Relaxed point defects in MoRu3 (P-6m2)

Each is one defect in a periodic cell, named by the atoms that it adds and removes. Nearby atoms may have rearranged, and its site needn't be the most stable one. Unless it was free, the lattice is the bulk crystal's, which may come from another functional.

Cu in place of one Mo atom (CuMo11Ru36), relaxed in r2SCAN:
48
Lattice="8.1855 4.7259 0 -8.1855 4.7259 0 27.285 0 8.6983" pbc="T T T"
Cu 0 0 0
Mo -4.058 2.343 0
Mo -1.306 2.341 0.001
Mo 4.058 2.343 0
Mo -5.505 4.686 0.001
Mo -2.729 4.726 0.034
Mo 0 4.767 0
Mo -1.375 7.15 0.001
Ru 5.462 1.577 2.212
Ru 8.188 1.582 2.247
Ru 1.369 3.934 2.209
Ru 4.094 3.944 2.209
Ru 6.829 3.94 2.235
Ru 9.544 3.944 2.235
Ru 12.274 3.942 2.212
Ru 2.723 6.299 2.209
Ru 5.461 6.296 2.247
Ru 8.183 6.294 2.235
Ru 10.907 6.3 2.247
Ru 6.82 8.659 2.212
Ru 9.57 2.375 4.349
Ru 12.267 2.366 4.349
Ru 15.018 2.366 4.349
Ru 17.715 2.375 4.349
Ru 10.911 4.714 4.349
Ru 13.643 4.726 4.349
Ru 16.374 4.714 4.349
Ru 19.1 4.726 4.306
Ru 12.287 7.097 4.349
Ru 14.998 7.097 4.349
Ru 13.643 9.428 4.349
Ru 8.186 4.726 4.392
Ru 19.097 1.582 6.451
Ru 21.823 1.577 6.486
Ru 15.011 3.942 6.486
Ru 17.741 3.944 6.463
Ru 20.456 3.94 6.463
Ru 23.191 3.944 6.489
Ru 25.916 3.934 6.489
Ru 16.378 6.3 6.451
Ru 19.102 6.294 6.463
Ru 21.824 6.296 6.451
Ru 24.562 6.299 6.489
Ru 20.465 8.659 6.486
Mo 28.591 2.341 8.697
Mo 30.014 4.726 8.665
Mo 32.79 4.686 8.697
Mo 28.66 7.15 8.697

Cu in place of one Ru atom (CuMo12Ru35), relaxed in r2SCAN:
48
Lattice="8.1855 4.7259 0 -8.1855 4.7259 0 27.285 0 8.6983" pbc="T T T"
Mo -1.356 2.359 0.011
Mo 1.357 2.358 0.011
Mo -5.439 4.712 0.003
Mo 0.004 4.749 0.003
Mo 5.436 4.718 0.003
Mo 8.185 4.735 0.011
Ru 5.457 1.575 2.235
Ru 8.186 1.577 2.224
Ru 1.372 3.94 2.225
Ru 4.091 3.938 2.224
Ru 6.822 3.93 2.222
Ru 9.548 3.93 2.225
Ru 12.279 3.937 2.224
Ru 2.729 6.301 2.204
Ru 5.451 6.307 2.225
Cu 8.186 6.301 2.234
Ru 10.921 6.306 2.222
Ru 6.814 8.668 2.222
Ru 12.271 2.363 4.348
Ru 5.46 4.728 4.34
Ru 10.911 4.727 4.34
Ru 16.371 4.722 4.34
Ru 19.103 4.732 4.348
Ru 17.739 7.083 4.348
Ru 15.019 2.353 4.369
Ru 17.721 2.357 4.369
Ru 8.188 4.742 4.369
Ru 13.635 4.729 4.351
Ru 12.284 7.093 4.351
Ru 15.008 7.081 4.351
Ru 19.102 1.578 6.467
Ru 21.828 1.575 6.472
Ru 15.003 3.939 6.467
Ru 17.744 3.937 6.483
Ru 20.465 3.943 6.469
Ru 23.194 3.935 6.467
Ru 25.915 3.931 6.483
Ru 16.374 6.297 6.469
Ru 19.1 6.301 6.451
Ru 21.824 6.31 6.483
Ru 24.557 6.301 6.477
Ru 20.459 8.663 6.469
Mo 23.2 2.356 8.69
Mo 24.568 4.726 8.692
Mo 30.004 4.723 8.69
Mo 23.187 7.079 8.692
Mo 25.915 7.098 8.692
Mo 28.651 7.099 8.69

Si in place of one Mo atom (Mo11Ru36Si), relaxed in r2SCAN:
48
Lattice="8.1855 4.7259 0 -8.1855 4.7259 0 27.285 0 8.6983" pbc="T T T"
Si 0 0 0
Mo -4.065 2.347 0
Mo -1.323 2.335 0.005
Mo 4.065 2.347 0
Mo -5.502 4.704 0.005
Mo -2.729 4.726 0.021
Mo 0 4.758 0
Mo -1.36 7.139 0.005
Ru 5.466 1.577 2.213
Ru 8.188 1.577 2.247
Ru 1.369 3.928 2.202
Ru 4.099 3.948 2.202
Ru 12.272 3.945 2.213
Ru 2.717 6.302 2.202
Ru 5.457 6.299 2.247
Ru 10.912 6.302 2.247
Ru 6.819 8.656 2.213
Ru 6.831 3.944 2.253
Ru 9.54 3.944 2.253
Ru 8.185 6.29 2.253
Ru 9.564 2.371 4.349
Ru 12.27 2.366 4.343
Ru 17.721 2.371 4.349
Ru 13.643 4.726 4.349
Ru 16.373 4.717 4.343
Ru 19.1 4.726 4.311
Ru 12.285 7.095 4.343
Ru 13.643 9.436 4.349
Ru 15.015 2.366 4.356
Ru 8.186 4.726 4.387
Ru 10.912 4.717 4.356
Ru 15 7.095 4.356
Ru 17.745 3.944 6.445
Ru 20.454 3.944 6.445
Ru 19.1 6.29 6.445
Ru 19.098 1.577 6.451
Ru 21.819 1.577 6.485
Ru 15.013 3.945 6.485
Ru 23.186 3.948 6.496
Ru 25.916 3.928 6.496
Ru 16.373 6.302 6.451
Ru 21.828 6.299 6.451
Ru 24.568 6.302 6.496
Ru 20.466 8.656 6.485
Mo 28.608 2.335 8.693
Mo 30.014 4.726 8.677
Mo 32.787 4.704 8.693
Mo 28.645 7.139 8.693

Si in place of one Ru atom (Mo12Ru35Si), relaxed in r2SCAN:
48
Lattice="8.1855 4.7259 0 -8.1855 4.7259 0 27.285 0 8.6983" pbc="T T T"
Mo -1.337 2.379 0
Mo 1.369 2.36 0.005
Mo -5.457 4.694 0
Mo 2.729 4.726 0
Mo 5.457 4.732 0.005
Mo 8.186 4.726 0.017
Mo -1.392 7.105 0
Mo 1.359 7.086 0.005
Ru 5.453 1.567 2.23
Ru 8.183 1.574 2.225
Ru 1.364 3.943 2.226
Ru 4.089 3.936 2.226
Ru 6.828 3.941 2.205
Ru 9.544 3.943 2.205
Ru 12.288 3.939 2.23
Ru 2.733 6.299 2.226
Ru 5.457 6.304 2.225
Ru 8.184 6.294 2.205
Ru 10.917 6.3 2.225
Ru 6.816 8.672 2.23
Ru 13.637 0.011 4.347
Ru 12.277 2.364 4.349
Si 8.186 4.726 4.349
Ru 16.371 4.725 4.349
Ru 19.1 4.726 4.336
Ru 9.562 7.088 4.347
Ru 12.279 7.09 4.349
Ru 17.729 7.079 4.347
Ru 14.995 2.362 4.352
Ru 10.919 4.737 4.352
Ru 13.643 4.726 4.363
Ru 15.013 7.079 4.352
Ru 19.1 1.578 6.474
Ru 21.824 1.573 6.473
Ru 15.007 3.943 6.473
Ru 17.74 3.946 6.469
Ru 20.454 3.939 6.469
Ru 23.198 3.943 6.494
Ru 25.914 3.941 6.494
Ru 16.374 6.3 6.474
Ru 19.104 6.293 6.469
Ru 21.825 6.3 6.474
Ru 24.558 6.294 6.494
Ru 20.468 8.661 6.473
Mo 23.198 2.36 8.694
Mo 24.557 4.726 8.682
Mo 27.285 4.732 8.694
Mo 23.187 7.086 8.694

Sn in place of one Mo atom (Mo11Ru36Sn), relaxed in r2SCAN:
48
Lattice="8.1855 4.7259 0 -8.1855 4.7259 0 27.285 0 8.6983" pbc="T T T"
Sn 0 0 0
Mo -4.049 2.337 0
Mo 4.049 2.337 0
Mo -1.348 2.411 0.004
Mo -5.424 4.688 0.004
Mo -2.729 4.726 0.02
Mo 0 4.777 0
Mo -1.413 7.079 0.004
Ru 5.464 1.576 2.219
Ru 8.191 1.581 2.235
Ru 1.367 3.929 2.209
Ru 4.099 3.945 2.209
Ru 12.274 3.944 2.219
Ru 2.72 6.303 2.209
Ru 5.46 6.294 2.235
Ru 10.906 6.303 2.235
Ru 6.818 8.657 2.219
Ru 6.801 3.922 2.292
Ru 9.575 3.929 2.292
Ru 8.181 6.327 2.292
Ru 9.558 2.368 4.349
Ru 12.285 2.366 4.337
Ru 17.727 2.368 4.349
Ru 13.643 4.726 4.349
Ru 16.365 4.73 4.337
Ru 19.1 4.726 4.32
Ru 12.278 7.081 4.337
Ru 13.643 9.442 4.349
Ru 15 2.366 4.361
Ru 8.186 4.726 4.379
Ru 10.92 4.73 4.361
Ru 15.008 7.081 4.361
Ru 17.71 3.929 6.407
Ru 20.484 3.922 6.407
Ru 19.104 6.327 6.407
Ru 19.094 1.581 6.464
Ru 21.821 1.576 6.48
Ru 15.011 3.944 6.48
Ru 23.186 3.945 6.489
Ru 25.918 3.929 6.489
Ru 16.379 6.303 6.464
Ru 21.825 6.294 6.464
Ru 24.565 6.303 6.489
Ru 20.467 8.657 6.48
Mo 28.633 2.411 8.694
Mo 30.014 4.726 8.679
Mo 32.709 4.688 8.694
Mo 28.698 7.079 8.694

Sn in place of one Ru atom (Mo12Ru35Sn), relaxed in r2SCAN:
48
Lattice="8.1855 4.7259 0 -8.1855 4.7259 0 27.285 0 8.6983" pbc="T T T"
Mo -1.349 2.372 0
Mo 4.088 2.367 0.012
Mo -5.457 4.708 0
Mo 0.006 4.728 0.012
Mo 2.729 4.726 0
Mo 8.186 4.726 0.025
Mo -1.38 7.098 0
Mo 4.092 7.083 0.012
Ru 6.783 3.918 2.14
Ru 9.586 3.915 2.14
Ru 8.187 6.344 2.14
Ru 5.45 1.566 2.22
Ru 8.185 1.576 2.233
Ru 1.367 3.944 2.22
Ru 4.087 3.938 2.22
Ru 12.29 3.937 2.22
Ru 2.732 6.296 2.22
Ru 5.458 6.301 2.233
Ru 10.914 6.3 2.233
Ru 6.816 8.675 2.22
Ru 12.274 2.365 4.349
Ru 14.976 2.41 4.349
Ru 17.766 2.41 4.349
Sn 8.186 4.726 4.349
Ru 10.97 4.729 4.349
Ru 16.371 4.721 4.349
Ru 19.1 4.726 4.34
Ru 21.772 4.729 4.349
Ru 14.982 7.039 4.349
Ru 17.76 7.039 4.349
Ru 12.282 7.091 4.349
Ru 13.643 4.726 4.358
Ru 19.099 1.575 6.466
Ru 21.825 1.57 6.479
Ru 15.004 3.944 6.479
Ru 17.74 3.949 6.478
Ru 20.452 3.937 6.478
Ru 16.372 6.302 6.466
Ru 19.106 6.291 6.478
Ru 21.828 6.3 6.466
Ru 20.47 8.664 6.479
Ru 23.156 3.915 6.559
Ru 25.959 3.918 6.559
Ru 24.555 6.344 6.559
Mo 28.654 2.367 8.686
Mo 24.557 4.726 8.673
Mo 32.736 4.728 8.686
Mo 28.65 7.083 8.686

Nb in place of one Mo atom (Mo11NbRu36), relaxed in r2SCAN:
48
Lattice="8.1855 4.7259 0 -8.1855 4.7259 0 27.285 0 8.6983" pbc="T T T"
Nb 0 0 0
Mo -4.093 2.363 0
Mo -1.38 2.389 0.001
Mo 4.093 2.363 0
Mo -5.427 4.726 0.001
Mo -2.729 4.726 0
Mo 0 4.726 0
Mo 2.729 4.726 0
Mo -1.379 7.062 0.001
Ru 5.458 1.576 2.228
Ru 8.188 1.581 2.223
Ru 1.362 3.937 2.229
Ru 4.095 3.937 2.229
Ru 12.277 3.938 2.228
Ru 2.729 6.303 2.229
Ru 5.461 6.297 2.223
Ru 10.908 6.3 2.223
Ru 6.822 8.663 2.228
Ru 6.81 3.93 2.251
Ru 9.562 3.933 2.251
Ru 8.184 6.315 2.251
Ru 13.643 0.004 4.349
Ru 12.285 2.364 4.343
Ru 8.186 4.726 4.341
Ru 13.643 4.726 4.349
Ru 16.367 4.731 4.343
Ru 9.553 7.087 4.349
Ru 12.276 7.083 4.343
Ru 17.732 7.087 4.349
Ru 15 2.364 4.355
Ru 10.918 4.731 4.355
Ru 19.1 4.726 4.357
Ru 15.009 7.083 4.355
Ru 17.723 3.933 6.447
Ru 20.475 3.93 6.447
Ru 19.101 6.315 6.447
Ru 19.097 1.581 6.475
Ru 21.828 1.576 6.471
Ru 15.008 3.938 6.471
Ru 23.19 3.937 6.469
Ru 25.923 3.937 6.469
Ru 16.377 6.3 6.475
Ru 21.824 6.297 6.475
Ru 24.556 6.303 6.469
Ru 20.463 8.663 6.471
Mo 28.665 2.389 8.697
Mo 32.712 4.726 8.697
Mo 28.664 7.062 8.697

Nb in place of one Ru atom (Mo12NbRu35), relaxed in r2SCAN:
48
Lattice="8.1855 4.7259 0 -8.1855 4.7259 0 27.285 0 8.6983" pbc="T T T"
Mo -1.365 2.362 0
Mo 4.091 2.367 0.022
Mo -5.457 4.727 0
Mo 0.005 4.725 0.022
Mo 2.729 4.726 0
Mo 8.186 4.726 0.041
Mo -1.363 7.088 0
Mo 4.09 7.085 0.022
Ru 5.452 1.567 2.221
Ru 8.185 1.592 2.227
Ru 1.367 3.943 2.224
Ru 4.088 3.939 2.224
Ru 6.798 3.925 2.2
Ru 9.573 3.925 2.2
Ru 12.288 3.938 2.221
Ru 2.731 6.297 2.224
Ru 5.472 6.293 2.227
Ru 8.186 6.328 2.2
Ru 10.9 6.292 2.227
Ru 6.817 8.673 2.221
Ru 12.279 2.363 4.349
Ru 14.988 2.386 4.349
Ru 17.754 2.386 4.349
Nb 8.186 4.726 4.349
Ru 10.943 4.73 4.349
Ru 16.371 4.727 4.349
Ru 19.1 4.726 4.347
Ru 21.799 4.73 4.349
Ru 12.278 7.089 4.349
Ru 14.996 7.061 4.349
Ru 17.746 7.061 4.349
Ru 13.643 4.726 4.351
Ru 19.084 1.567 6.471
Ru 21.826 1.571 6.474
Ru 15.004 3.943 6.474
Ru 17.74 3.947 6.478
Ru 20.454 3.938 6.478
Ru 23.169 3.925 6.498
Ru 25.944 3.925 6.498
Ru 16.372 6.318 6.471
Ru 19.105 6.293 6.478
Ru 21.842 6.292 6.471
Ru 24.556 6.328 6.498
Ru 20.469 8.665 6.474
Mo 28.651 2.367 8.676
Mo 24.557 4.726 8.657
Mo 32.737 4.725 8.676
Mo 28.653 7.085 8.676

Al in place of one Mo atom (AlMo11Ru36), relaxed in r2SCAN:
48
Lattice="8.1855 4.7259 0 -8.1855 4.7259 0 27.285 0 8.6983" pbc="T T T"
Al 0 0 0
Mo -4.059 2.344 0
Mo 4.059 2.344 0
Mo -1.331 2.366 0.004
Mo -5.471 4.695 0.004
Mo -2.729 4.726 0.022
Mo 0 4.764 0
Mo -1.384 7.116 0.004
Ru 5.463 1.577 2.217
Ru 8.19 1.581 2.241
Ru 1.368 3.933 2.21
Ru 4.096 3.944 2.21
Ru 12.274 3.942 2.217
Ru 2.722 6.301 2.21
Ru 5.46 6.295 2.241
Ru 10.907 6.302 2.241
Ru 6.82 8.658 2.217
Ru 6.824 3.937 2.255
Ru 9.549 3.941 2.255
Ru 8.183 6.299 2.255
Ru 9.563 2.371 4.349
Ru 12.275 2.365 4.343
Ru 17.722 2.371 4.349
Ru 13.643 4.726 4.349
Ru 16.371 4.722 4.343
Ru 19.1 4.726 4.319
Ru 12.281 7.091 4.343
Ru 13.643 9.436 4.349
Ru 15.01 2.365 4.356
Ru 8.186 4.726 4.379
Ru 10.914 4.722 4.356
Ru 15.004 7.091 4.356
Ru 17.736 3.941 6.444
Ru 20.461 3.937 6.444
Ru 19.102 6.299 6.444
Ru 19.095 1.581 6.457
Ru 21.822 1.577 6.481
Ru 15.011 3.942 6.481
Ru 23.189 3.944 6.489
Ru 25.917 3.933 6.489
Ru 16.378 6.302 6.457
Ru 21.825 6.295 6.457
Ru 24.563 6.301 6.489
Ru 20.465 8.658 6.481
Mo 28.616 2.366 8.694
Mo 30.014 4.726 8.676
Mo 32.756 4.695 8.694
Mo 28.669 7.116 8.694

Al in place of one Ru atom (AlMo12Ru35), relaxed in r2SCAN:
48
Lattice="8.1855 4.7259 0 -8.1855 4.7259 0 27.285 0 8.6983" pbc="T T T"
Mo -1.343 2.375 0
Mo 1.367 2.362 0.001
Mo -5.457 4.702 0
Mo 2.729 4.726 0
Mo 5.456 4.729 0.001
Mo 8.186 4.726 0.02
Mo -1.385 7.101 0
Mo 1.362 7.087 0.001
Ru 5.453 1.567 2.229
Ru 8.183 1.578 2.234
Ru 1.365 3.942 2.225
Ru 4.089 3.937 2.225
Ru 6.816 3.935 2.181
Ru 9.555 3.935 2.181
Ru 12.287 3.938 2.229
Ru 2.732 6.299 2.225
Ru 5.46 6.302 2.234
Ru 8.186 6.307 2.181
Ru 10.913 6.298 2.234
Ru 6.817 8.672 2.229
Ru 12.274 2.365 4.349
Ru 17.746 2.373 4.348
Al 8.186 4.726 4.349
Ru 16.371 4.721 4.349
Ru 19.1 4.726 4.337
Ru 21.814 4.731 4.348
Ru 12.282 7.091 4.349
Ru 17.738 7.074 4.348
Ru 14.996 2.373 4.35
Ru 10.928 4.731 4.35
Ru 13.643 4.726 4.362
Ru 15.004 7.074 4.35
Ru 19.096 1.576 6.465
Ru 21.825 1.573 6.474
Ru 15.006 3.942 6.474
Ru 17.74 3.946 6.47
Ru 20.455 3.938 6.47
Ru 23.187 3.935 6.517
Ru 25.926 3.935 6.517
Ru 16.373 6.304 6.465
Ru 19.104 6.293 6.47
Ru 21.829 6.298 6.465
Ru 24.556 6.307 6.517
Ru 20.468 8.663 6.474
Mo 23.195 2.361 8.697
Mo 24.557 4.726 8.679
Mo 27.286 4.729 8.697
Mo 23.189 7.088 8.697

In in place of one Mo atom (InMo11Ru36), relaxed in r2SCAN:
48
Lattice="8.1855 4.7259 0 -8.1855 4.7259 0 27.285 0 8.6983" pbc="T T T"
In 0 0 0
Mo -4.044 2.335 0
Mo 4.044 2.335 0
Mo -1.341 2.415 0.002
Mo -5.424 4.68 0.002
Mo -2.729 4.726 0.022
Mo 0 4.782 0
Mo -1.421 7.083 0.002
Ru 5.463 1.576 2.22
Ru 8.191 1.583 2.235
Ru 1.367 3.933 2.213
Ru 4.096 3.943 2.213
Ru 12.275 3.943 2.22
Ru 2.723 6.301 2.213
Ru 5.461 6.292 2.235
Ru 10.904 6.302 2.235
Ru 6.819 8.658 2.22
Ru 6.799 3.92 2.287
Ru 9.576 3.928 2.287
Ru 8.181 6.329 2.287
Ru 9.562 2.37 4.349
Ru 12.284 2.366 4.339
Ru 17.723 2.37 4.349
Ru 13.643 4.726 4.349
Ru 16.366 4.729 4.339
Ru 19.1 4.726 4.319
Ru 12.278 7.083 4.339
Ru 13.643 9.438 4.349
Ru 15.001 2.366 4.36
Ru 8.186 4.726 4.379
Ru 10.919 4.729 4.36
Ru 15.007 7.083 4.36
Ru 17.709 3.928 6.411
Ru 20.486 3.92 6.411
Ru 19.104 6.329 6.411
Ru 19.094 1.583 6.464
Ru 21.822 1.576 6.479
Ru 15.01 3.943 6.479
Ru 23.189 3.943 6.486
Ru 25.918 3.933 6.486
Ru 16.381 6.302 6.464
Ru 21.824 6.292 6.464
Ru 24.562 6.301 6.486
Ru 20.466 8.658 6.479
Mo 28.626 2.415 8.696
Mo 30.014 4.726 8.676
Mo 32.709 4.68 8.696
Mo 28.706 7.083 8.696

In in place of one Ru atom (InMo12Ru35), relaxed in r2SCAN:
48
Lattice="8.1855 4.7259 0 -8.1855 4.7259 0 27.285 0 8.6983" pbc="T T T"
Mo -1.351 2.371 0
Mo 4.089 2.366 0.008
Mo -5.457 4.71 0
Mo 0.004 4.727 0.008
Mo 2.729 4.726 0
Mo 8.186 4.726 0.021
Mo -1.378 7.097 0
Mo 4.092 7.084 0.008
Ru 6.783 3.919 2.135
Ru 9.586 3.915 2.135
Ru 8.188 6.344 2.135
Ru 5.451 1.566 2.22
Ru 8.184 1.578 2.238
Ru 1.368 3.944 2.219
Ru 4.086 3.938 2.219
Ru 12.29 3.938 2.22
Ru 2.732 6.296 2.219
Ru 5.46 6.301 2.238
Ru 10.913 6.299 2.238
Ru 6.816 8.674 2.22
Ru 12.273 2.366 4.349
Ru 14.98 2.412 4.349
Ru 17.762 2.412 4.35
In 8.186 4.726 4.349
Ru 10.97 4.725 4.349
Ru 16.371 4.72 4.349
Ru 19.1 4.726 4.339
Ru 21.772 4.725 4.35
Ru 14.978 7.041 4.349
Ru 17.764 7.041 4.35
Ru 12.284 7.092 4.349
Ru 13.643 4.726 4.359
Ru 19.097 1.575 6.46
Ru 21.825 1.57 6.479
Ru 15.003 3.944 6.479
Ru 17.74 3.948 6.478
Ru 20.452 3.938 6.478
Ru 16.372 6.304 6.46
Ru 19.106 6.292 6.478
Ru 21.83 6.299 6.46
Ru 20.47 8.664 6.479
Ru 23.156 3.915 6.564
Ru 25.959 3.919 6.564
Ru 24.554 6.344 6.564
Mo 28.653 2.366 8.69
Mo 24.557 4.726 8.677
Mo 32.738 4.727 8.69
Mo 28.65 7.084 8.69
